Relaxed point defects in CuZn2InS4 (I-4)

Each is one defect in a periodic cell, named by the atoms that it adds and removes. Nearby atoms may have rearranged, and its site needn't be the most stable one. Unless it was free, the lattice is the bulk crystal's, which may come from another functional.

Zn in place of one Cu atom (Cu5In6S24Zn13, charge +1), loosely relaxed in r2SCAN:
48
Lattice="2.7326 -8.1977 -5.4537 2.7326 8.1977 -5.4537 8.1977 -2.7326 5.4537" pbc="T T T"
Zn 5.493 -2.75 -8.163
In 8.228 -0.028 -8.15
Zn 5.433 2.762 -8.151
S 4.14 -4.018 -6.74
S 6.779 -1.439 -6.74
S 4.145 1.438 -6.737
Zn 5.485 -5.441 -5.478
Cu 2.732 -2.721 -5.453
Cu 8.189 -2.737 -5.451
Cu 8.192 2.729 -5.455
Zn 5.465 0.001 -5.445
Zn 10.906 0.028 -5.425
Zn 5.482 5.428 -5.424
S 12.359 -4.15 -4.157
S 6.902 -4.148 -4.167
S 4.017 -1.316 -4.161
S 9.479 -1.319 -4.172
S 6.908 1.318 -4.17
S 4.012 4.139 -4.161
S 4.035 -6.768 -4.137
In 10.894 2.707 -2.76
Zn 8.193 -5.46 -2.733
In 5.469 -2.725 -2.731
In 10.897 -2.703 -2.699
Zn 2.75 0.023 -2.746
Zn 8.186 -0.002 -2.734
In 5.469 2.722 -2.735
Zn 8.175 5.438 -2.745
S 9.505 -9.606 -1.315
S 6.879 -6.755 -1.292
S 4.054 -4.167 -1.296
S 9.511 -4.175 -1.293
S 1.421 -1.321 -1.305
S 6.879 -1.296 -1.292
S 4.048 1.293 -1.288
S 9.512 1.288 -1.291
S 6.869 4.173 -1.292
Zn 8.192 -2.734 -0.008
Zn 0.005 0.01 -0.009
Cu 5.468 -0.004 -0.007
Cu 10.925 -0.005 0
Zn 8.171 2.717 -0.034
S 9.646 -6.873 1.282
S 6.746 -4.05 1.282
S 4.179 -1.415 1.28
S 9.64 -1.422 1.279
S 6.747 1.418 1.285
In 8.232 0.033 2.683

Zn in place of one In atom (Cu6In5S24Zn13, charge -1), loosely relaxed in r2SCAN:
48
Lattice="2.7326 -8.1977 -5.4537 2.7326 8.1977 -5.4537 8.1977 -2.7326 5.4537" pbc="T T T"
Zn 5.495 -2.782 -8.208
In 8.197 -0.012 -8.187
S 4.143 -4.041 -6.742
S 6.766 -1.426 -6.744
S 4.147 1.433 -6.748
Zn 5.513 -5.5 -5.504
Cu 8.208 -2.759 -5.491
Cu 2.734 -2.738 -5.457
Zn 10.925 -0.014 -5.459
Zn 5.49 0.035 -5.403
Cu 8.174 2.712 -5.409
Cu 2.766 2.751 -5.42
Zn 5.449 5.417 -5.409
S 4.03 -6.779 -4.176
S 12.366 -4.17 -4.178
S 6.905 -4.149 -4.171
S 4.016 -1.321 -4.159
S 9.475 -1.323 -4.167
S 6.847 1.371 -4.097
S 4.092 4.087 -4.095
Zn 2.738 -5.467 -2.728
Zn 8.192 -5.467 -2.733
In 5.467 -2.729 -2.733
In 10.943 -2.734 -2.745
Zn 2.78 0.034 -2.69
Zn 8.157 0.032 -2.746
Zn 5.479 2.738 -2.741
Zn 8.143 5.419 -2.715
S 4.124 1.371 -1.373
S 6.818 4.102 -1.356
S 9.503 -9.651 -1.305
S 6.871 -6.76 -1.284
S 4.062 -4.174 -1.296
S 9.521 -4.168 -1.303
S 1.439 -1.306 -1.281
S 6.876 -1.305 -1.285
S 9.524 1.286 -1.287
Zn 8.207 -2.73 -0.001
Cu 5.437 0.033 -0.032
Zn 8.151 2.747 -0.044
Cu 10.929 5.453 -0.004
S 9.636 -6.885 1.283
S 6.766 -4.051 1.291
S 4.184 -1.409 1.272
S 9.646 -1.421 1.294
S 6.748 1.406 1.297
In 8.205 -5.462 2.738
In 8.199 -0.007 2.72

In in place of one S atom (Cu6In7S23Zn12, charge +1), loosely relaxed in r2SCAN:
48
Lattice="2.7326 -8.1977 -5.4537 2.7326 8.1977 -5.4537 8.1977 -2.7326 5.4537" pbc="T T T"
Zn 5.593 -2.614 -8.238
In 8.007 0.134 -8.019
Zn 5.238 2.929 -7.767
S 4.117 -3.818 -6.912
S 6.829 -1.559 -6.604
S 4.14 1.328 -6.639
Zn 5.612 -5.15 -5.834
Cu 8.251 -2.854 -5.367
Cu 2.726 -2.738 -5.413
Zn 5.522 -0.113 -5.382
Zn 10.917 -0.05 -5.396
Cu 2.755 2.727 -5.43
Cu 8.255 2.696 -5.416
In 3.876 -6.736 -4.647
S 12.412 -4.091 -4.197
S 6.961 1.269 -4.166
S 4.058 4.149 -4.168
S 6.872 -4.233 -4.125
S 9.5 -1.373 -4.116
S 4.008 -1.35 -4.112
In 5.547 2.729 -2.776
Zn 8.198 -5.541 -2.685
In 10.919 -2.784 -2.687
In 5.483 -2.743 -2.715
Zn 2.754 0.045 -2.744
Zn 8.209 -0.037 -2.693
S 9.455 -9.561 -1.404
S 9.502 -4.2 -1.262
S 1.46 -1.322 -1.321
S 6.868 -1.3 -1.264
S 4.097 1.325 -1.326
S 9.568 1.275 -1.301
S 6.922 4.152 -1.291
S 6.954 -6.784 -1.19
S 4.107 -4.152 -1.19
Cu 10.594 5.175 -0.468
Zn 8.2 -2.731 0.001
Cu 5.461 -0.011 0.017
Zn 8.232 2.707 -0.018
Zn 2.792 -2.675 0.104
S 9.734 -6.971 1.336
S 6.761 -4.032 1.305
S 9.646 -1.41 1.285
S 6.759 1.438 1.259
S 4.122 -1.299 1.351
In 8.199 -5.479 2.674
Zn 5.381 -2.704 2.661
In 8.232 0.057 2.668

In in place of one S atom (Cu6In7S23Zn12, charge +3), relaxed in r2SCAN:
48
Lattice="2.7326 -8.1977 -5.4537 2.7326 8.1977 -5.4537 8.1977 -2.7326 5.4537" pbc="T T T"
Zn 5.486 -2.763 -8.205
In 8.37 -0.169 -7.971
Zn 5.144 3.064 -7.775
S 4.125 -4.03 -6.722
S 6.749 -1.471 -6.72
S 4.146 1.362 -6.721
Zn 5.844 -5.147 -5.759
Cu 8.189 -2.741 -5.458
Cu 2.766 2.737 -5.483
Cu 2.744 -2.704 -5.431
Zn 5.48 -0.024 -5.376
Zn 10.896 0.002 -5.385
Zn 5.478 5.478 -5.368
In 3.604 -6.839 -4.461
S 9.475 -1.33 -4.163
S 6.95 1.3 -4.184
S 4.036 4.128 -4.157
S 12.355 -4.169 -4.139
S 6.941 -4.118 -4.096
S 4.016 -1.323 -4.14
Zn 2.751 0.044 -2.764
In 5.538 2.717 -2.774
Zn 8.25 -5.486 -2.71
In 10.866 -2.753 -2.719
In 5.465 -2.678 -2.694
Zn 8.203 0 -2.719
Zn 8.198 5.436 -2.733
S 9.528 -9.559 -1.298
S 6.903 -6.731 -1.254
S 9.52 -4.194 -1.26
S 1.468 -1.311 -1.312
S 6.907 -1.281 -1.276
S 4.097 1.284 -1.296
S 9.551 1.289 -1.309
S 6.889 4.179 -1.292
S 4.091 -4.141 -1.218
Cu 10.571 5.065 -0.413
Cu 5.501 -5.469 0.032
Zn 8.211 -2.723 -0.006
Cu 5.509 -0.005 0
Zn 8.196 2.702 -0.044
S 9.698 -6.896 1.287
S 6.761 -4.026 1.283
S 4.219 -1.375 1.283
S 9.677 -1.408 1.251
S 6.764 1.43 1.276
In 8.246 0.019 2.627
In 8.169 -5.452 2.693

In in place of one S atom (Cu6In7S23Zn12, charge -1), loosely relaxed in r2SCAN:
48
Lattice="2.7326 -8.1977 -5.4537 2.7326 8.1977 -5.4537 8.1977 -2.7326 5.4537" pbc="T T T"
Zn 5.577 -2.597 -8.184
Zn 5.199 2.586 -8.008
S 4.196 -3.861 -6.833
S 6.87 -1.419 -6.7
S 4.002 1.379 -6.474
Zn 5.547 -5.517 -5.668
Cu 8.221 -2.736 -5.421
Zn 5.51 -0.09 -5.416
In 3.653 -6.653 -4.5
S 6.912 -4.183 -4.204
S 12.353 -4.129 -4.186
S 6.981 1.304 -4.219
S 4.035 4.197 -4.175
S 4.028 -1.35 -4.115
S 9.54 -1.326 -4.135
In 5.415 -7.891 -2.761
In 5.56 2.768 -2.841
Zn 8.193 -5.457 -2.725
In 5.457 -2.825 -2.736
In 10.979 -2.706 -2.68
Zn 8.203 -0.015 -2.736
Zn 2.764 0.052 -2.748
S 9.392 -9.541 -1.4
S 4.213 1.299 -1.434
S 3.989 -4.222 -1.311
S 9.528 -4.158 -1.29
S 6.881 -1.33 -1.325
S 1.419 -1.244 -1.303
S 9.496 1.322 -1.299
S 6.886 4.19 -1.312
S 7.003 -6.705 -1.194
Cu 10.537 5.198 -0.429
Cu 5.483 -5.423 -0.044
Cu 10.92 -5.45 0.015
Zn 2.767 -2.705 -0.009
Zn 8.197 -2.727 -0.008
Cu 5.482 -0.032 -0.014
Zn 8.154 2.732 -0.011
Zn 8.244 -8.133 0.1
Cu 10.827 0.089 0.116
S 4.133 -1.37 1.245
S 6.703 -3.984 1.273
S 9.575 -1.395 1.34
S 6.741 1.419 1.276
S 9.616 -6.773 1.402
Zn 5.35 -2.665 2.64
In 8.127 -5.372 2.709
In 8.225 0.101 2.77

In in place of one S atom (Cu6In7S23Zn12, charge -3), loosely relaxed in r2SCAN:
48
Lattice="2.7326 -8.1977 -5.4537 2.7326 8.1977 -5.4537 8.1977 -2.7326 5.4537" pbc="T T T"
Zn 5.495 -2.559 -8.188
Zn 5.303 2.685 -7.854
S 4.213 -3.898 -6.852
S 6.854 -1.388 -6.735
S 4.015 1.352 -6.485
Zn 5.798 -5.561 -5.58
Cu 8.342 -2.614 -5.51
Cu 2.747 -2.751 -5.424
Zn 5.495 -0.138 -5.352
In 3.731 -6.442 -4.448
S 7.187 -4.112 -4.284
S 12.319 -4.086 -4.221
S 6.997 1.278 -4.199
S 4.078 -1.43 -4.069
S 9.565 -1.252 -4.118
S 3.974 4.229 -4.141
In 4.751 -3.872 -3.437
In 5.56 2.787 -2.887
In 5.385 -7.793 -2.733
Zn 8.233 -5.431 -2.735
In 10.952 -2.698 -2.686
Zn 2.783 -0.06 -2.749
In 10.812 2.853 -2.705
Zn 8.115 -0.084 -2.634
S 4.261 1.245 -1.497
S 9.373 -9.515 -1.413
S 6.824 -1.461 -1.422
S 6.925 4.203 -1.382
S 9.558 -4.158 -1.273
S 1.356 -1.225 -1.292
S 9.471 1.33 -1.274
S 7.017 -6.636 -1.173
S 3.917 -4.127 -1.015
Cu 10.664 5.432 -0.254
Zn 8.162 -2.658 -0.08
Cu 5.581 -0.103 -0.091
Cu 5.505 -5.401 0.031
Zn 8.127 2.744 0.01
Zn 8.254 -8.092 0.087
Zn 2.697 -2.566 0.091
Cu 10.831 0.077 0.103
S 6.731 -3.935 1.296
S 9.617 -1.441 1.344
S 4.116 -1.243 1.29
S 6.76 1.378 1.279
S 9.552 -6.74 1.441
Zn 5.359 -2.599 2.597
In 8.255 0.056 2.755

In in place of one S atom (Cu6In7S23Zn12, charge +2, atomic moments summing to 0.6 μB), loosely relaxed in r2SCAN:
48
Lattice="2.7326 -8.1977 -5.4537 2.7326 8.1977 -5.4537 8.1977 -2.7326 5.4537" pbc="T T T"
Zn 5.535 -2.688 -8.211
In 8.2 -0.014 -8.065
Zn 5.158 3.029 -7.789
S 4.124 -3.939 -6.805
S 6.802 -1.509 -6.672
S 4.157 1.349 -6.694
Zn 5.772 -5.118 -5.794
Cu 2.767 2.726 -5.463
Cu 8.215 -2.795 -5.412
Cu 2.735 -2.718 -5.421
Zn 5.511 -0.072 -5.388
Zn 10.899 -0.02 -5.398
Cu 8.24 2.707 -5.417
Zn 5.507 5.491 -5.365
In 3.804 -6.79 -4.55
S 12.382 -4.137 -4.166
S 6.949 1.286 -4.17
S 4.045 4.137 -4.161
S 6.914 -4.166 -4.093
S 9.488 -1.35 -4.141
S 4.017 -1.332 -4.128
Zn 2.746 0.037 -2.757
In 5.534 2.717 -2.772
Zn 8.225 -5.521 -2.681
In 10.896 -2.762 -2.709
In 5.468 -2.701 -2.695
Zn 8.207 -0.021 -2.707
Zn 8.154 5.455 -2.745
S 9.48 -9.566 -1.351
S 9.517 -4.191 -1.265
S 1.464 -1.313 -1.308
S 6.887 -1.288 -1.268
S 4.08 1.298 -1.294
S 9.556 1.278 -1.302
S 6.895 4.152 -1.284
S 6.916 -6.766 -1.229
S 4.094 -4.16 -1.219
Cu 10.593 5.137 -0.42
Zn 8.202 -2.731 -0.004
Cu 5.483 -0.005 0.014
Zn 8.211 2.698 -0.027
S 9.684 -6.904 1.307
S 6.751 -4.027 1.292
S 4.191 -1.369 1.313
S 9.661 -1.411 1.265
S 6.759 1.433 1.277
In 8.166 -5.454 2.692
In 8.23 0.027 2.651

In in place of one S atom (Cu6In7S23Zn12, charge -2, atomic moments summing to 0.6 μB), loosely relaxed in r2SCAN:
48
Lattice="2.7326 -8.1977 -5.4537 2.7326 8.1977 -5.4537 8.1977 -2.7326 5.4537" pbc="T T T"
Zn 5.502 -2.557 -8.227
Zn 5.37 2.813 -7.784
S 4.181 -3.876 -6.891
S 6.826 -1.462 -6.679
S 4.082 1.361 -6.555
Zn 5.74 -5.368 -5.78
Cu 8.348 -2.67 -5.473
Zn 5.486 -0.137 -5.343
In 3.837 -6.406 -4.438
S 7.126 -4.161 -4.291
S 12.355 -4.049 -4.23
S 6.981 1.266 -4.185
S 4.041 -1.42 -4.089
S 9.539 -1.272 -4.109
S 3.989 4.218 -4.145
In 4.781 -3.774 -3.371
In 5.555 2.773 -2.867
Zn 2.762 -0.049 -2.754
Zn 8.214 -5.477 -2.746
In 10.934 -2.716 -2.687
In 10.84 2.805 -2.722
In 5.279 -7.895 -2.625
Zn 8.094 -0.104 -2.616
S 4.213 1.26 -1.472
S 9.41 -9.511 -1.396
S 6.773 -1.467 -1.418
S 6.928 4.191 -1.368
S 9.528 -4.177 -1.291
S 1.369 -1.25 -1.304
S 9.495 1.299 -1.286
S 6.97 -6.667 -1.191
S 3.974 -4.064 -0.96
Zn 8.144 -2.658 -0.094
Cu 5.56 -0.089 -0.079
Cu 10.917 -5.486 0.022
Zn 8.183 2.746 -0.012
Zn 8.209 -8.125 0.066
Cu 5.511 -5.422 0.059
Zn 2.704 -2.528 0.139
Cu 10.879 0.046 0.069
S 6.747 -3.946 1.312
S 9.628 -1.44 1.309
S 6.774 1.403 1.251
S 9.584 -6.821 1.414
S 4.107 -1.196 1.353
Zn 5.37 -2.603 2.622
In 8.245 0.046 2.701
Cu 8.001 -2.736 5.201

In in place of one Cu atom (Cu5In7S24Zn12, charge +2), loosely relaxed in r2SCAN:
48
Lattice="2.7326 -8.1977 -5.4537 2.7326 8.1977 -5.4537 8.1977 -2.7326 5.4537" pbc="T T T"
In 5.463 0.003 -10.9
Zn 5.528 -2.788 -8.123
In 8.278 -0.065 -8.089
Zn 5.409 2.793 -8.101
S 4.136 -4.014 -6.728
S 6.778 -1.441 -6.727
S 4.147 1.442 -6.724
Zn 5.55 -5.396 -5.512
Cu 2.734 -2.72 -5.445
Cu 8.191 -2.732 -5.447
Zn 5.469 0.004 -5.441
Zn 10.877 0.06 -5.389
Cu 8.191 2.724 -5.447
Zn 5.515 5.393 -5.393
S 6.913 -4.128 -4.153
S 4.031 -1.323 -4.175
S 9.474 -1.318 -4.172
S 6.907 1.319 -4.174
S 4.012 4.135 -4.165
S 4.136 -6.691 -4.055
S 12.249 -4.234 -4.064
Zn 2.802 0.062 -2.8
In 10.85 2.658 -2.8
Zn 8.135 5.391 -2.798
Zn 8.2 -5.45 -2.738
In 5.469 -2.715 -2.725
Zn 8.166 -0.007 -2.738
In 5.468 2.715 -2.746
In 10.837 -2.664 -2.635
S 9.43 -9.536 -1.403
S 1.496 -1.394 -1.398
S 6.89 -6.731 -1.283
S 4.071 -4.17 -1.286
S 9.505 -4.193 -1.273
S 6.877 -1.29 -1.292
S 4.056 1.291 -1.294
S 9.505 1.27 -1.291
S 6.852 4.183 -1.303
Zn 8.113 2.678 -0.087
Zn 8.186 -2.731 -0.023
Cu 5.47 -0.006 -0.019
Cu 10.922 -0.005 0.002
S 9.657 -6.879 1.284
S 6.754 -4.051 1.265
S 4.178 -1.403 1.272
S 9.633 -1.424 1.266
S 6.728 1.414 1.274
In 8.267 0.08 2.632

In in place of one Cu atom (Cu5In7S24Zn12, charge +1, atomic moments summing to 0.7 μB), relaxed in r2SCAN:
48
Lattice="2.7326 -8.1977 -5.4537 2.7326 8.1977 -5.4537 8.1977 -2.7326 5.4537" pbc="T T T"
Zn 5.496 -2.799 -8.099
In 8.288 -0.024 -8.102
Zn 5.432 2.788 -8.101
S 4.141 -4.058 -6.697
S 6.796 -1.433 -6.748
S 4.146 1.437 -6.727
Zn 5.566 -5.409 -5.465
Cu 8.227 -2.7 -5.46
Zn 5.483 -0.001 -5.457
Cu 2.732 -2.731 -5.45
In 13.645 -2.743 -5.423
Zn 10.907 0.047 -5.426
Cu 8.191 2.729 -5.44
Zn 5.481 5.399 -5.419
S 6.96 -4.097 -4.16
S 4.051 -1.328 -4.199
S 9.505 -1.306 -4.157
S 6.912 1.318 -4.172
S 3.997 4.141 -4.155
S 4.206 -6.618 -3.987
S 12.158 -4.347 -3.974
Zn 2.796 0.042 -2.825
In 10.894 2.664 -2.8
Zn 8.132 5.434 -2.814
Zn 8.196 -5.454 -2.726
In 5.467 -2.731 -2.731
Zn 8.175 -0.011 -2.733
In 5.471 2.728 -2.747
In 10.853 -2.702 -2.635
S 9.37 -9.475 -1.485
S 1.565 -1.443 -1.47
S 6.893 -6.72 -1.254
S 4.076 -4.166 -1.267
S 6.87 -1.294 -1.291
S 4.045 1.297 -1.318
S 9.504 1.288 -1.3
S 6.869 4.191 -1.314
S 9.484 -4.185 -1.247
Zn 8.096 2.671 -0.066
Zn 8.17 -2.728 0
Cu 5.438 -0.016 -0.032
Cu 10.919 0.003 -0.005
S 4.137 -1.405 1.247
S 9.669 -6.907 1.273
S 6.748 -4.055 1.288
S 9.625 -1.405 1.267
S 6.683 1.404 1.258
In 8.236 0.095 2.638

In in place of one Zn atom (Cu6In7S24Zn11, charge +1), relaxed in r2SCAN:
48
Lattice="2.7326 -8.1977 -5.4537 2.7326 8.1977 -5.4537 8.1977 -2.7326 5.4537" pbc="T T T"
Zn 5.423 -2.777 -8.234
S 6.855 -1.508 -6.834
S 4.06 1.502 -6.825
S 4.144 -4.027 -6.75
Zn 5.462 -5.461 -5.461
Cu 13.653 -2.729 -5.454
Cu 8.211 -2.759 -5.434
In 5.46 -0.006 -5.447
S 4.021 -6.785 -4.177
S 6.904 -4.151 -4.167
S 12.368 -4.143 -4.175
S 9.475 -1.303 -4.184
S 4.035 4.134 -4.172
S 3.951 -1.408 -4.079
S 6.974 1.4 -4.084
In 5.521 -8.166 -2.79
Zn 2.752 -5.428 -2.781
In 10.87 -2.771 -2.785
Zn 8.205 -5.469 -2.736
In 5.503 -2.789 -2.664
Zn 2.683 0.021 -2.674
Zn 8.244 -0.025 -2.684
In 5.438 2.783 -2.659
S 9.514 -9.636 -1.29
S 6.877 -6.75 -1.297
S 4.033 -4.194 -1.279
S 9.507 -4.173 -1.289
S 1.398 -1.302 -1.27
S 6.882 -1.287 -1.282
S 4.052 1.285 -1.278
S 9.524 1.301 -1.28
S 6.901 4.188 -1.277
Zn 8.198 -8.195 -0.019
Cu 10.9 -5.494 -0.024
Cu 5.499 -5.436 -0.011
Zn 2.733 -2.729 -0.003
Zn 8.204 -2.726 0.006
Cu 5.471 -0.001 0.009
Cu 10.904 0.015 0.03
Zn 8.198 2.725 0.001
S 9.617 -6.875 1.279
S 6.768 -4.042 1.292
S 4.187 -1.43 1.272
S 9.638 -1.415 1.301
S 6.76 1.413 1.288
In 8.195 -5.459 2.728
Zn 5.477 -2.727 2.723
In 8.186 -0.001 2.728

In in place of one Zn atom (Cu6In7S24Zn11, charge -1), loosely relaxed in r2SCAN:
48
Lattice="2.7326 -8.1977 -5.4537 2.7326 8.1977 -5.4537 8.1977 -2.7326 5.4537" pbc="T T T"
In 5.018 2.317 -8.391
Zn 5.456 -2.68 -8.152
S 4.153 -4.008 -6.747
S 6.795 -1.385 -6.749
S 3.966 1.287 -6.045
Zn 5.579 -5.428 -5.546
Cu 8.208 -2.711 -5.479
Zn 10.826 0.065 -5.445
Zn 5.573 -0.075 -5.26
S 4.228 -6.889 -4.385
S 12.386 -4.184 -4.175
S 6.935 -4.131 -4.184
S 9.427 -1.28 -4.188
S 4.082 -1.43 -4.069
S 7.029 1.32 -4.109
S 4.046 4.223 -4.095
In 5.517 -8.219 -2.775
In 11.184 -2.447 -2.75
Zn 2.76 -0.025 -2.766
In 5.502 2.721 -2.794
Zn 8.27 -5.399 -2.743
In 5.446 -2.883 -2.651
Zn 8.209 -0.055 -2.67
In 10.878 2.752 -2.744
S 6.87 -6.707 -1.377
S 9.593 -4.022 -1.428
S 4.11 1.279 -1.36
S 3.933 -4.319 -1.347
S 6.861 -1.352 -1.28
S 1.431 -1.331 -1.339
S 9.527 1.285 -1.266
S 6.88 4.165 -1.308
S 9.461 -9.626 -1.222
Cu 10.972 -5.301 -0.112
Zn 2.739 -2.784 -0.055
Cu 5.465 -5.445 -0.05
Zn 8.249 -2.753 -0.013
Cu 5.475 -0.013 -0.016
Zn 8.199 2.739 0.011
Cu 10.932 5.397 -0.041
Cu 10.801 0.145 0.22
S 9.536 -6.634 1.074
S 4.192 -1.463 1.244
S 6.732 -4.028 1.265
S 6.754 1.406 1.285
S 9.534 -1.415 1.408
Zn 5.472 -2.723 2.732
In 8.124 0.014 2.804
